Relaxed crystal structures

ScCrTeO6 (P-31c), relaxed in r2SCAN+U:
{"group": "P-31c", "cell": {"a": 5.056, "c": 9.101}, "sites": [["Sc", "2b", 0, 0, 0], ["Cr", "2c", "1/3", "2/3", 0.25], ["Te", "2d", "2/3", "1/3", 0.25], ["O", "12i", 0.0085, 0.3537, 0.6341]]}

SrSc7Cr8Te8O48 (P-1), relaxed in r2SCAN+U:
{"group": "P-1", "cell": {"a": 10.141, "b": 10.155, "c": 10.527, "alpha": 76.1, "beta": 61.23, "gamma": 60.06}, "sites": [["Sr", "1a", 0, 0, 0], ["Sc", "1c", 0, 0.5, 0], ["Sc", "1d", 0.5, 0, 0], ["Sc", "1e", 0.5, 0.5, 0], ["Sc", "2i", 0.25, 0.9984, 0.5012], ["Sc", "2i", 0.252, 0.4991, 0.4999], ["Cr", "2i", 0.2074, 0.3328, 0.252], ["Cr", "2i", 0.2071, 0.8334, 0.2556], ["Cr", "2i", 0.2943, 0.1684, 0.7443], ["Cr", "2i", 0.296, 0.6648, 0.7454], ["Te", "2i", 0.0408, 0.6618, 0.2542], ["Te", "2i", 0.0431, 0.1665, 0.2543], ["Te", "2i", 0.459, 0.3337, 0.7484], ["Te", "2i", 0.464, 0.8307, 0.7462], ["O", "2i", 0.0093, 0.1763, 0.6366], ["O", "2i", 0.0099, 0.6777, 0.6314], ["O", "2i", 0.0634, 0.6791, 0.8623], ["O", "2i", 0.0709, 0.1939, 0.856], ["O", "2i", 0.1049, 0.5, 0.1377], ["O", "2i", 0.1228, 0.0006, 0.1427], ["O", "2i", 0.1405, 0.0039, 0.3719], ["O", "2i", 0.1397, 0.5026, 0.3681], ["O", "2i", 0.1767, 0.8294, 0.6359], ["O", "2i", 0.1809, 0.3303, 0.6285], ["O", "2i", 0.2458, 0.3276, 0.8621], ["O", "2i", 0.2524, 0.6733, 0.1382], ["O", "2i", 0.2571, 0.1736, 0.1378], ["O", "2i", 0.266, 0.8085, 0.8575], ["O", "2i", 0.319, 0.1726, 0.368], ["O", "2i", 0.322, 0.6719, 0.3675], ["O", "2i", 0.3597, 0.9964, 0.6348], ["O", "2i", 0.3605, 0.4941, 0.633], ["O", "2i", 0.3954, 0.9959, 0.8619], ["O", "2i", 0.397, 0.4947, 0.8627], ["O", "2i", 0.4311, 0.3253, 0.1378], ["O", "2i", 0.4351, 0.8231, 0.1384], ["O", "2i", 0.4844, 0.325, 0.3714], ["O", "2i", 0.4879, 0.8235, 0.3667]]}

LaSc7Cr8Te8O48 (P-1), relaxed in r2SCAN+U:
{"group": "P-1", "cell": {"a": 10.159, "b": 10.159, "c": 10.543, "alpha": 103.94, "beta": 103.93, "gamma": 120}, "sites": [["La", "1a", 0, 0, 0], ["Sc", "1c", 0, 0.5, 0], ["Sc", "1d", 0.5, 0, 0], ["Sc", "1e", 0.5, 0.5, 0], ["Sc", "2i", 0.2494, 0.2481, 0.4984], ["Sc", "2i", 0.2522, 0.7514, 0.4999], ["Cr", "2i", 0.2081, 0.0405, 0.744], ["Cr", "2i", 0.2076, 0.541, 0.7484], ["Cr", "2i", 0.2957, 0.4643, 0.256], ["Cr", "2i", 0.2963, 0.9601, 0.2555], ["Te", "2i", 0.0402, 0.7023, 0.7442], ["Te", "2i", 0.0423, 0.2104, 0.7443], ["Te", "2i", 0.4592, 0.7922, 0.251], ["Te", "2i", 0.4658, 0.2963, 0.2557], ["O", "2i", 0.0115, 0.1879, 0.3647], ["O", "2i", 0.0105, 0.6866, 0.3687], ["O", "2i", 0.0631, 0.7425, 0.1379], ["O", "2i", 0.0684, 0.2614, 0.1427], ["O", "2i", 0.1044, 0.6058, 0.862], ["O", "2i", 0.1184, 0.1218, 0.8571], ["O", "2i", 0.14, 0.145, 0.6287], ["O", "2i", 0.1404, 0.6428, 0.6319], ["O", "2i", 0.1768, 0.0053, 0.3648], ["O", "2i", 0.1806, 0.5109, 0.371], ["O", "2i", 0.2457, 0.5738, 0.1374], ["O", "2i", 0.2515, 0.9256, 0.8622], ["O", "2i", 0.2564, 0.4298, 0.8621], ["O", "2i", 0.2644, 0.0749, 0.1428], ["O", "2i", 0.3182, 0.4911, 0.6315], ["O", "2i", 0.3228, 0.9937, 0.6327], ["O", "2i", 0.3599, 0.3544, 0.3654], ["O", "2i", 0.3607, 0.8543, 0.3668], ["O", "2i", 0.3949, 0.3895, 0.1377], ["O", "2i", 0.3971, 0.8919, 0.1373], ["O", "2i", 0.4324, 0.7575, 0.8619], ["O", "2i", 0.4362, 0.2594, 0.8629], ["O", "2i", 0.4848, 0.8096, 0.629], ["O", "2i", 0.4865, 0.3099, 0.6329]]}

NiSc7Cr8Te8O48 (P-1), relaxed in r2SCAN+U:
{"group": "P-1", "cell": {"a": 10.098, "b": 10.1, "c": 10.38, "alpha": 104.09, "beta": 104.08, "gamma": 119.98}, "sites": [["Ni", "1a", 0, 0, 0], ["Sc", "1c", 0, 0.5, 0], ["Sc", "1d", 0.5, 0, 0], ["Sc", "1e", 0.5, 0.5, 0], ["Sc", "2i", 0.2507, 0.2498, 0.5006], ["Sc", "2i", 0.2512, 0.7515, 0.5], ["Cr", "2i", 0.0411, 0.7095, 0.7513], ["Cr", "2i", 0.042, 0.2076, 0.7516], ["Cr", "2i", 0.4558, 0.2898, 0.2485], ["Cr", "2i", 0.4585, 0.7919, 0.2501], ["Te", "2i", 0.2083, 0.0428, 0.7525], ["Te", "2i", 0.208, 0.5414, 0.7492], ["Te", "2i", 0.2894, 0.4562, 0.2476], ["Te", "2i", 0.2902, 0.9582, 0.2472], ["O", "2i", 0.0061, 0.6799, 0.3659], ["O", "2i", 0.0065, 0.1796, 0.365], ["O", "2i", 0.0685, 0.2434, 0.1334], ["O", "2i", 0.0698, 0.7429, 0.1329], ["O", "2i", 0.1101, 0.1082, 0.8669], ["O", "2i", 0.1095, 0.6057, 0.8654], ["O", "2i", 0.1442, 0.1404, 0.6344], ["O", "2i", 0.1437, 0.6407, 0.6342], ["O", "2i", 0.1856, 0.0094, 0.3648], ["O", "2i", 0.1866, 0.51, 0.3657], ["O", "2i", 0.2396, 0.5634, 0.1334], ["O", "2i", 0.2414, 0.0647, 0.1328], ["O", "2i", 0.26, 0.4369, 0.8656], ["O", "2i", 0.2604, 0.9367, 0.8668], ["O", "2i", 0.3119, 0.9898, 0.6347], ["O", "2i", 0.3141, 0.4905, 0.6342], ["O", "2i", 0.3549, 0.8605, 0.3651], ["O", "2i", 0.356, 0.359, 0.3651], ["O", "2i", 0.39, 0.3937, 0.1331], ["O", "2i", 0.3903, 0.8937, 0.1332], ["O", "2i", 0.429, 0.756, 0.8655], ["O", "2i", 0.4298, 0.2569, 0.8667], ["O", "2i", 0.4942, 0.8211, 0.6345], ["O", "2i", 0.495, 0.3226, 0.6347]]}

LaSc7Cr8Te8O48 (P-1), relaxed in HSE06:
{"group": "P-1", "cell": {"a": 10.122, "b": 10.122, "c": 10.547, "alpha": 103.89, "beta": 103.87, "gamma": 120}, "sites": [["La", "1a", 0, 0, 0], ["Sc", "1c", 0, 0.5, 0], ["Sc", "1d", 0.5, 0, 0], ["Sc", "1e", 0.5, 0.5, 0], ["Sc", "2i", 0.2494, 0.2481, 0.4986], ["Sc", "2i", 0.2522, 0.7512, 0.4999], ["Cr", "2i", 0.2081, 0.0405, 0.7441], ["Cr", "2i", 0.2076, 0.5409, 0.7484], ["Cr", "2i", 0.2957, 0.4642, 0.2559], ["Cr", "2i", 0.2962, 0.9601, 0.2554], ["Te", "2i", 0.0401, 0.7023, 0.7443], ["Te", "2i", 0.0422, 0.2102, 0.7444], ["Te", "2i", 0.4591, 0.7922, 0.2511], ["Te", "2i", 0.4657, 0.2962, 0.2557], ["O", "2i", 0.0101, 0.6866, 0.3677], ["O", "2i", 0.0109, 0.188, 0.3642], ["O", "2i", 0.0632, 0.743, 0.1388], ["O", "2i", 0.0687, 0.2612, 0.1439], ["O", "2i", 0.1039, 0.6057, 0.861], ["O", "2i", 0.1172, 0.1206, 0.856], ["O", "2i", 0.1403, 0.1455, 0.6297], ["O", "2i", 0.1405, 0.6431, 0.6328], ["O", "2i", 0.1762, 0.0045, 0.3642], ["O", "2i", 0.1798, 0.5102, 0.37], ["O", "2i", 0.2465, 0.5745, 0.1382], ["O", "2i", 0.2507, 0.9246, 0.8612], ["O", "2i", 0.2555, 0.4289, 0.8612], ["O", "2i", 0.2645, 0.0756, 0.1439], ["O", "2i", 0.319, 0.4919, 0.6325], ["O", "2i", 0.3236, 0.9945, 0.6337], ["O", "2i", 0.36, 0.3542, 0.3647], ["O", "2i", 0.3604, 0.8539, 0.3658], ["O", "2i", 0.3955, 0.3897, 0.1387], ["O", "2i", 0.3973, 0.892, 0.1381], ["O", "2i", 0.4324, 0.757, 0.861], ["O", "2i", 0.4361, 0.2589, 0.862], ["O", "2i", 0.4852, 0.8098, 0.63], ["O", "2i", 0.487, 0.3101, 0.6338]]}

BiSc7Cr8Te8O48 (P-1), relaxed in r2SCAN+U:
{"group": "P-1", "cell": {"a": 10.153, "b": 10.153, "c": 10.501, "alpha": 103.98, "beta": 103.99, "gamma": 120}, "sites": [["Bi", "1a", 0, 0, 0], ["Sc", "1c", 0, 0.5, 0], ["Sc", "1d", 0.5, 0, 0], ["Sc", "1e", 0.5, 0.5, 0], ["Sc", "2i", 0.2483, 0.2493, 0.4986], ["Sc", "2i", 0.2491, 0.7482, 0.5], ["Cr", "2i", 0.0409, 0.2085, 0.7457], ["Cr", "2i", 0.0407, 0.705, 0.7461], ["Cr", "2i", 0.459, 0.7924, 0.2515], ["Cr", "2i", 0.4629, 0.2949, 0.2543], ["Te", "2i", 0.2078, 0.5409, 0.749], ["Te", "2i", 0.2102, 0.0422, 0.7459], ["Te", "2i", 0.2954, 0.4641, 0.2541], ["Te", "2i", 0.296, 0.959, 0.254], ["O", "2i", 0.0055, 0.1768, 0.3642], ["O", "2i", 0.0063, 0.6778, 0.3673], ["O", "2i", 0.073, 0.2602, 0.1393], ["O", "2i", 0.0737, 0.7467, 0.1371], ["O", "2i", 0.1086, 0.6035, 0.8635], ["O", "2i", 0.1211, 0.1179, 0.8607], ["O", "2i", 0.1448, 0.14, 0.6302], ["O", "2i", 0.1453, 0.6394, 0.6332], ["O", "2i", 0.1874, 0.0112, 0.3642], ["O", "2i", 0.1894, 0.5137, 0.3694], ["O", "2i", 0.2421, 0.5667, 0.1371], ["O", "2i", 0.2573, 0.0667, 0.1392], ["O", "2i", 0.2588, 0.9369, 0.8628], ["O", "2i", 0.2597, 0.4366, 0.8636], ["O", "2i", 0.3104, 0.4871, 0.6328], ["O", "2i", 0.3128, 0.9893, 0.6315], ["O", "2i", 0.3539, 0.3592, 0.3649], ["O", "2i", 0.3569, 0.8599, 0.3679], ["O", "2i", 0.3905, 0.3956, 0.1371], ["O", "2i", 0.3933, 0.895, 0.137], ["O", "2i", 0.4267, 0.7546, 0.8634], ["O", "2i", 0.4299, 0.2564, 0.863], ["O", "2i", 0.4905, 0.82, 0.6306], ["O", "2i", 0.4917, 0.3189, 0.6317]]}

YSc7Cr8Te8O48 (P-1), relaxed in r2SCAN+U:
{"group": "P-1", "cell": {"a": 10.133, "b": 10.133, "c": 10.479, "alpha": 103.99, "beta": 103.99, "gamma": 120}, "sites": [["Y", "1a", 0, 0, 0], ["Sc", "1c", 0, 0.5, 0], ["Sc", "1d", 0.5, 0, 0], ["Sc", "1e", 0.5, 0.5, 0], ["Sc", "2i", 0.2491, 0.2497, 0.4993], ["Sc", "2i", 0.2493, 0.7488, 0.5], ["Cr", "2i", 0.041, 0.2081, 0.7469], ["Cr", "2i", 0.0407, 0.7059, 0.7471], ["Cr", "2i", 0.4586, 0.7919, 0.2506], ["Cr", "2i", 0.4614, 0.2937, 0.2531], ["Te", "2i", 0.2081, 0.5413, 0.7496], ["Te", "2i", 0.2093, 0.0419, 0.747], ["Te", "2i", 0.2941, 0.4622, 0.253], ["Te", "2i", 0.2948, 0.9591, 0.2531], ["O", "2i", 0.0056, 0.178, 0.3657], ["O", "2i", 0.0062, 0.6778, 0.3665], ["O", "2i", 0.0735, 0.2541, 0.139], ["O", "2i", 0.0729, 0.7462, 0.1361], ["O", "2i", 0.1089, 0.6044, 0.8644], ["O", "2i", 0.1151, 0.1112, 0.8609], ["O", "2i", 0.1449, 0.1402, 0.6315], ["O", "2i", 0.1451, 0.6397, 0.6337], ["O", "2i", 0.1877, 0.0108, 0.3657], ["O", "2i", 0.1888, 0.5129, 0.3684], ["O", "2i", 0.2409, 0.565, 0.1361], ["O", "2i", 0.2503, 0.0657, 0.139], ["O", "2i", 0.2588, 0.9369, 0.8639], ["O", "2i", 0.2599, 0.4366, 0.8645], ["O", "2i", 0.3114, 0.4881, 0.6336], ["O", "2i", 0.3133, 0.9896, 0.6328], ["O", "2i", 0.3553, 0.3602, 0.366], ["O", "2i", 0.3565, 0.8596, 0.367], ["O", "2i", 0.3899, 0.3947, 0.136], ["O", "2i", 0.3921, 0.8951, 0.136], ["O", "2i", 0.4276, 0.7553, 0.8643], ["O", "2i", 0.4291, 0.2562, 0.8641], ["O", "2i", 0.4914, 0.8204, 0.6316], ["O", "2i", 0.4924, 0.3196, 0.6329]]}

LuSc7Cr8Te8O48 (P-1), relaxed in r2SCAN+U:
{"group": "P-1", "cell": {"a": 10.126, "b": 10.126, "c": 10.457, "alpha": 104.01, "beta": 104.01, "gamma": 120}, "sites": [["Lu", "1a", 0, 0, 0], ["Sc", "1c", 0, 0.5, 0], ["Sc", "1d", 0.5, 0, 0], ["Sc", "1e", 0.5, 0.5, 0], ["Sc", "2i", 0.2498, 0.2494, 0.4995], ["Sc", "2i", 0.2508, 0.7505, 0.5], ["Cr", "2i", 0.2082, 0.0412, 0.7479], ["Cr", "2i", 0.2081, 0.5415, 0.7496], ["Cr", "2i", 0.2931, 0.4604, 0.2521], ["Cr", "2i", 0.2933, 0.959, 0.252], ["Te", "2i", 0.0411, 0.7062, 0.7479], ["Te", "2i", 0.0418, 0.209, 0.748], ["Te", "2i", 0.4586, 0.7918, 0.2502], ["Te", "2i", 0.4609, 0.2933, 0.252], ["O", "2i", 0.0104, 0.6869, 0.3668], ["O", "2i", 0.0107, 0.1876, 0.3658], ["O", "2i", 0.063, 0.7407, 0.1354], ["O", "2i", 0.0648, 0.2468, 0.1374], ["O", "2i", 0.1051, 0.6085, 0.8646], ["O", "2i", 0.1093, 0.1134, 0.8625], ["O", "2i", 0.1403, 0.1447, 0.6323], ["O", "2i", 0.1403, 0.6438, 0.6334], ["O", "2i", 0.1782, 0.0058, 0.3658], ["O", "2i", 0.1793, 0.5078, 0.3676], ["O", "2i", 0.2444, 0.572, 0.1351], ["O", "2i", 0.2508, 0.0728, 0.1375], ["O", "2i", 0.2546, 0.9276, 0.8646], ["O", "2i", 0.2562, 0.429, 0.8647], ["O", "2i", 0.3202, 0.4929, 0.6333], ["O", "2i", 0.3219, 0.9939, 0.6337], ["O", "2i", 0.3601, 0.3554, 0.366], ["O", "2i", 0.3601, 0.8551, 0.3661], ["O", "2i", 0.3946, 0.39, 0.1354], ["O", "2i", 0.3952, 0.8908, 0.1351], ["O", "2i", 0.4357, 0.7595, 0.8646], ["O", "2i", 0.4368, 0.26, 0.8649], ["O", "2i", 0.4879, 0.8118, 0.6324], ["O", "2i", 0.4886, 0.3118, 0.6338]]}

Sc7InCr8Te8O48 (P-1), relaxed in r2SCAN+U:
{"group": "P-1", "cell": {"a": 10.123, "b": 10.123, "c": 10.421, "alpha": 104.06, "beta": 104.06, "gamma": 120}, "sites": [["Sc", "1a", 0, 0, 0], ["Sc", "1c", 0, 0.5, 0], ["Sc", "1d", 0.5, 0, 0], ["Sc", "2i", 0.2504, 0.2502, 0.5003], ["Sc", "2i", 0.25, 0.7503, 0.5], ["In", "1e", 0.5, 0.5, 0], ["Cr", "2i", 0.0407, 0.2076, 0.7493], ["Cr", "2i", 0.0415, 0.7081, 0.7496], ["Cr", "2i", 0.4585, 0.2914, 0.2507], ["Cr", "2i", 0.4582, 0.7921, 0.2506], ["Te", "2i", 0.2077, 0.0408, 0.7495], ["Te", "2i", 0.2078, 0.5418, 0.7496], ["Te", "2i", 0.2912, 0.4582, 0.2505], ["Te", "2i", 0.2918, 0.9585, 0.2503], ["O", "2i", 0.0064, 0.1791, 0.3664], ["O", "2i", 0.0064, 0.6787, 0.3662], ["O", "2i", 0.0709, 0.2438, 0.1346], ["O", "2i", 0.0718, 0.7442, 0.1346], ["O", "2i", 0.1092, 0.6056, 0.8654], ["O", "2i", 0.1096, 0.1052, 0.8654], ["O", "2i", 0.1442, 0.6401, 0.6337], ["O", "2i", 0.1452, 0.1407, 0.6346], ["O", "2i", 0.1874, 0.5105, 0.3665], ["O", "2i", 0.1878, 0.011, 0.3664], ["O", "2i", 0.2397, 0.0628, 0.1346], ["O", "2i", 0.2398, 0.5629, 0.1346], ["O", "2i", 0.2561, 0.4363, 0.8658], ["O", "2i", 0.2598, 0.9364, 0.8654], ["O", "2i", 0.3129, 0.4895, 0.6348], ["O", "2i", 0.3126, 0.9893, 0.6338], ["O", "2i", 0.3555, 0.3598, 0.3663], ["O", "2i", 0.3554, 0.86, 0.3662], ["O", "2i", 0.3868, 0.3903, 0.1343], ["O", "2i", 0.3904, 0.8949, 0.1346], ["O", "2i", 0.4284, 0.7558, 0.8654], ["O", "2i", 0.4293, 0.2526, 0.8657], ["O", "2i", 0.494, 0.3219, 0.6348], ["O", "2i", 0.4937, 0.8214, 0.6336]]}

MgSc7Cr8Te8O48 (P-1), relaxed in r2SCAN+U:
{"group": "P-1", "cell": {"a": 10.099, "b": 10.101, "c": 10.399, "alpha": 104.06, "beta": 104.06, "gamma": 119.98}, "sites": [["Mg", "1a", 0, 0, 0], ["Sc", "1c", 0, 0.5, 0], ["Sc", "1d", 0.5, 0, 0], ["Sc", "1e", 0.5, 0.5, 0], ["Sc", "2i", 0.2489, 0.7486, 0.5], ["Sc", "2i", 0.25, 0.2508, 0.5007], ["Cr", "2i", 0.2071, 0.0408, 0.7506], ["Cr", "2i", 0.2084, 0.5418, 0.7499], ["Cr", "2i", 0.2902, 0.9583, 0.2497], ["Cr", "2i", 0.2912, 0.4568, 0.2493], ["Te", "2i", 0.0415, 0.2087, 0.7516], ["Te", "2i", 0.0428, 0.7105, 0.752], ["Te", "2i", 0.4565, 0.2909, 0.2482], ["Te", "2i", 0.4589, 0.7922, 0.2508], ["O", "2i", 0.0089, 0.006, 0.3655], ["O", "2i", 0.0101, 0.5048, 0.3652], ["O", "2i", 0.0633, 0.39, 0.1334], ["O", "2i", 0.0654, 0.8902, 0.1353], ["O", "2i", 0.106, 0.43, 0.8663], ["O", "2i", 0.1079, 0.9305, 0.8653], ["O", "2i", 0.14, 0.3125, 0.6347], ["O", "2i", 0.1403, 0.813, 0.6338], ["O", "2i", 0.1795, 0.3559, 0.3654], ["O", "2i", 0.1794, 0.8557, 0.3664], ["O", "2i", 0.2442, 0.7405, 0.135], ["O", "2i", 0.2448, 0.2425, 0.135], ["O", "2i", 0.2564, 0.26, 0.8664], ["O", "2i", 0.2571, 0.7604, 0.8665], ["O", "2i", 0.3203, 0.144, 0.6342], ["O", "2i", 0.3224, 0.6447, 0.6347], ["O", "2i", 0.3591, 0.1856, 0.3655], ["O", "2i", 0.3598, 0.6863, 0.3659], ["O", "2i", 0.3936, 0.0702, 0.1338], ["O", "2i", 0.3944, 0.5714, 0.1346], ["O", "2i", 0.4362, 0.1093, 0.8651], ["O", "2i", 0.4366, 0.6095, 0.8664], ["O", "2i", 0.4894, 0.4933, 0.6338], ["O", "2i", 0.4902, 0.9936, 0.6341]]}

Sc7Cr8RhTe8O48 (P-1), relaxed in r2SCAN+U:
{"group": "P-1", "cell": {"a": 10.11, "b": 10.11, "c": 10.353, "alpha": 104.13, "beta": 104.13, "gamma": 120}, "sites": [["Sc", "1a", 0, 0, 0], ["Sc", "1c", 0, 0.5, 0], ["Sc", "1d", 0.5, 0, 0], ["Sc", "2i", 0.2498, 0.2501, 0.4999], ["Sc", "2i", 0.2495, 0.7495, 0.5], ["Cr", "2i", 0.0416, 0.7083, 0.7499], ["Cr", "2i", 0.0436, 0.2093, 0.7524], ["Cr", "2i", 0.4569, 0.7896, 0.2476], ["Cr", "2i", 0.458, 0.2912, 0.2476], ["Rh", "1e", 0.5, 0.5, 0], ["Te", "2i", 0.2097, 0.0442, 0.7524], ["Te", "2i", 0.2108, 0.5428, 0.7525], ["Te", "2i", 0.2918, 0.4583, 0.2476], ["Te", "2i", 0.2917, 0.9583, 0.2501], ["O", "2i", 0.0039, 0.6778, 0.3636], ["O", "2i", 0.0052, 0.1775, 0.3656], ["O", "2i", 0.071, 0.2438, 0.1331], ["O", "2i", 0.071, 0.7437, 0.1332], ["O", "2i", 0.1094, 0.1055, 0.8673], ["O", "2i", 0.1107, 0.6063, 0.867], ["O", "2i", 0.1452, 0.6398, 0.6345], ["O", "2i", 0.1456, 0.1418, 0.6352], ["O", "2i", 0.1866, 0.0096, 0.3661], ["O", "2i", 0.1881, 0.5107, 0.3656], ["O", "2i", 0.2382, 0.5625, 0.1326], ["O", "2i", 0.2392, 0.0622, 0.1333], ["O", "2i", 0.2607, 0.9379, 0.8671], ["O", "2i", 0.2636, 0.4385, 0.8716], ["O", "2i", 0.3139, 0.4897, 0.6353], ["O", "2i", 0.3142, 0.9919, 0.6364], ["O", "2i", 0.3559, 0.3599, 0.3637], ["O", "2i", 0.3561, 0.8596, 0.366], ["O", "2i", 0.3894, 0.392, 0.1284], ["O", "2i", 0.3896, 0.894, 0.1333], ["O", "2i", 0.4299, 0.758, 0.8674], ["O", "2i", 0.4331, 0.2609, 0.8715], ["O", "2i", 0.4933, 0.3215, 0.6354], ["O", "2i", 0.4937, 0.8205, 0.6339]]}
